Relaxed structures: Fm-3m TiN(100) on F-43m LiZnN(100)

5 cells of TiN(100) on 4 of LiZnN(100), with [031] along [01-1]; the film is strained by +2.7% and +2.7% in the plane and −0.9% along its normal. The learned potential PET-MAD placed the film on the substrate, for up to three pairs of terminations. DFT then relaxed up to 6 Å on each side of the interface, with the rest of the substrate held and the rest of the film rigid, and the same atoms of each slab alone.

The interface (36 Li, 66 N, 30 Ti and 36 Zn atoms), relaxed in r2SCAN+rVV10:
168
Lattice="0 6.8727 0 -6.8727 0 0 0 0 48" pbc="T T F"
Li -2.584 1.721 7.243
Li -2.584 5.157 7.243
Zn -6.837 3.434 7.52
Zn -6.837 6.87 7.52
N -1.731 0.001 8.113
N -1.731 3.438 8.113
N -5.161 0.001 8.279
N -5.161 3.437 8.279
Li -3.397 0.001 9.193
Li -3.397 3.438 9.193
Zn -5.077 1.72 9.264
Zn -5.077 5.156 9.264
Zn -1.603 1.719 9.447
Zn -1.603 5.155 9.447
Li -6.679 0.001 9.764
Li -6.679 3.437 9.764
N -3.39 1.719 10.577
N -3.39 5.155 10.577
N -6.864 1.719 10.721
N -6.864 5.156 10.721
Zn -3.425 0 11.776
Li -5.137 1.718 11.802
Zn -3.425 3.436 11.776
Li -5.137 5.154 11.802
Li -1.724 1.718 11.86
Li -1.724 5.154 11.86
Zn -0.004 0 11.974
Zn -0.004 3.436 11.974
N -5.154 0 13.076
N -1.718 0 13.076
N -5.154 3.436 13.076
N -1.718 3.436 13.076
Li -3.436 0 14.291
Li 0 0 14.291
Zn -5.154 1.718 14.291
Zn -1.718 1.718 14.291
Li -3.436 3.436 14.291
Li 0 3.436 14.291
Zn -5.154 5.154 14.291
Zn -1.718 5.154 14.291
N -3.436 1.718 15.506
N 0 1.718 15.506
N -3.436 5.154 15.506
N 0 5.154 15.506
Zn -3.436 0 16.721
Zn 0 0 16.721
Li -5.154 1.718 16.721
Li -1.718 1.718 16.721
Zn -3.436 3.436 16.721
Zn 0 3.436 16.721
Li -5.154 5.154 16.721
Li -1.718 5.154 16.721
N -5.154 0 17.936
N -1.718 0 17.936
N -5.154 3.436 17.936
N -1.718 3.436 17.936
Li -3.436 0 19.151
Li 0 0 19.151
Zn -5.154 1.718 19.151
Zn -1.718 1.718 19.151
Li -3.436 3.436 19.151
Li 0 3.436 19.151
Zn -5.154 5.154 19.151
Zn -1.718 5.154 19.151
N -3.436 1.718 20.366
N 0 1.718 20.366
N -3.436 5.154 20.366
N 0 5.154 20.366
Zn -3.436 0 21.58
Zn 0 0 21.58
Li -5.154 1.718 21.58
Li -1.718 1.718 21.58
Zn -3.436 3.436 21.58
Zn 0 3.436 21.58
Li -5.154 5.154 21.58
Li -1.718 5.154 21.58
N -5.154 0 22.795
N -1.718 0 22.795
N -5.154 3.436 22.795
N -1.718 3.436 22.795
Zn -1.728 5.146 23.919
Li -3.415 0.019 23.98
Li -0.002 0.021 23.959
Zn -5.137 1.705 23.953
Zn -1.73 1.703 23.999
Zn -5.158 5.176 24.043
Li -6.87 3.414 24.158
Li -3.443 3.447 24.238
N -0.056 5.252 25.103
N -6.829 1.67 25.19
N -3.424 1.713 25.18
N -3.454 5.302 25.262
Zn -3.793 0.15 26.339
Li -5.058 2.266 26.259
Li -1.687 5.427 26.259
Zn -6.79 0.121 26.372
Li -1.665 2.172 26.359
Zn -6.416 4.343 26.697
Zn -3.621 4.325 27.024
N -5.248 3.468 27.897
N -0.363 5.975 28.034
N -4.358 0.526 28.169
Zn -6.272 1.649 28.299
N -1.418 2.06 28.274
Zn -1.501 4.122 28.314
Li -2.102 0.141 28.371
Li -3.542 2.349 28.356
Li -5.255 5.629 28.419
Ti -4.299 0.567 30.133
Ti -1.547 2.036 30.179
Ti -0.249 6.114 30.204
N -6.335 1.331 30.318
N -3.596 2.717 30.313
Ti -5.563 3.454 30.303
N -0.878 4.105 30.303
N -4.99 5.447 30.314
N -2.252 6.817 30.306
Ti -2.98 4.796 30.445
N -5.662 3.408 32.348
N -0.19 6.139 32.345
N -4.295 0.642 32.36
Ti -6.357 1.332 32.366
N -1.544 2.029 32.374
Ti -3.619 2.661 32.393
Ti -0.847 4.063 32.387
N -2.927 4.769 32.397
Ti -5.028 5.499 32.404
Ti -2.213 6.87 32.396
Ti -5.674 3.386 34.442
Ti -4.296 0.648 34.472
N -6.358 1.334 34.482
Ti -1.551 2.012 34.471
N -3.608 2.705 34.493
N -0.859 4.082 34.488
Ti -2.923 4.775 34.454
N -4.985 5.46 34.495
Ti -0.166 6.157 34.455
N -2.235 6.834 34.493
N -4.294 0.646 36.557
Ti -6.359 1.333 36.581
N -1.545 2.021 36.557
Ti -3.61 2.708 36.581
N -5.668 3.395 36.557
Ti -0.861 4.082 36.581
N -2.92 4.77 36.557
Ti -4.985 5.457 36.581
N -0.17 6.144 36.557
Ti -2.236 6.831 36.581
Ti -4.296 0.644 38.646
Ti -1.547 2.019 38.646
Ti -5.67 3.393 38.646
Ti -2.921 4.768 38.646
Ti -0.172 6.142 38.646
N -6.356 1.332 38.666
N -3.607 2.707 38.666
N -0.858 4.081 38.666
N -4.982 5.456 38.666
N -2.233 6.83 38.666
Ti -6.356 1.331 40.621
Ti -3.607 2.705 40.621
Ti -0.858 4.08 40.621
Ti -4.981 5.455 40.621
Ti -2.232 6.829 40.621
N -4.292 0.646 40.778
N -1.543 2.021 40.778
N -5.667 3.396 40.778
N -2.918 4.77 40.778
N -0.169 6.144 40.778

The strained slab of Fm-3m TiN(100) alone (30 N and 30 Ti atoms), relaxed in r2SCAN+rVV10:
60
Lattice="0 6.8727 0 -6.8727 0 0 0 0 24" pbc="T T F"
N -6.348 1.316 6.751
N -3.599 2.691 6.751
N -0.85 4.065 6.751
N -4.973 5.44 6.751
N -2.224 6.815 6.751
Ti -4.286 0.628 6.902
Ti -1.537 2.003 6.902
Ti -5.661 3.378 6.902
Ti -2.912 4.752 6.902
Ti -0.163 6.127 6.902
N -4.286 0.629 8.853
Ti -6.348 1.316 8.893
N -1.537 2.003 8.853
Ti -3.599 2.691 8.893
N -5.661 3.378 8.853
Ti -0.849 4.066 8.893
N -2.912 4.752 8.853
Ti -4.973 5.44 8.893
N -0.163 6.127 8.853
Ti -2.225 6.815 8.893
Ti -4.286 0.629 10.942
Ti -1.537 2.004 10.942
Ti -5.661 3.379 10.942
Ti -2.912 4.753 10.942
Ti -0.163 6.128 10.942
N -6.348 1.317 10.979
N -3.599 2.692 10.979
N -0.85 4.066 10.979
N -4.974 5.44 10.979
N -2.224 6.815 10.979
N -4.284 0.63 13.034
N -1.535 2.005 13.034
N -5.659 3.379 13.034
N -2.91 4.754 13.034
N -0.161 6.128 13.034
Ti -6.349 1.317 13.058
Ti -3.6 2.692 13.058
Ti -0.851 4.066 13.058
Ti -4.975 5.441 13.058
Ti -2.226 6.815 13.058
Ti -4.286 0.628 15.123
N -6.347 1.316 15.143
Ti -1.537 2.003 15.123
N -3.598 2.691 15.143
Ti -5.661 3.377 15.123
N -0.849 4.065 15.143
Ti -2.912 4.752 15.123
N -4.972 5.44 15.143
Ti -0.162 6.126 15.123
N -2.223 6.814 15.143
Ti -6.346 1.315 17.098
Ti -3.597 2.689 17.098
Ti -0.848 4.064 17.098
Ti -4.971 5.439 17.098
Ti -2.223 6.813 17.098
N -4.283 0.63 17.255
N -1.534 2.005 17.255
N -5.657 3.38 17.255
N -2.908 4.754 17.255
N -0.159 6.128 17.255
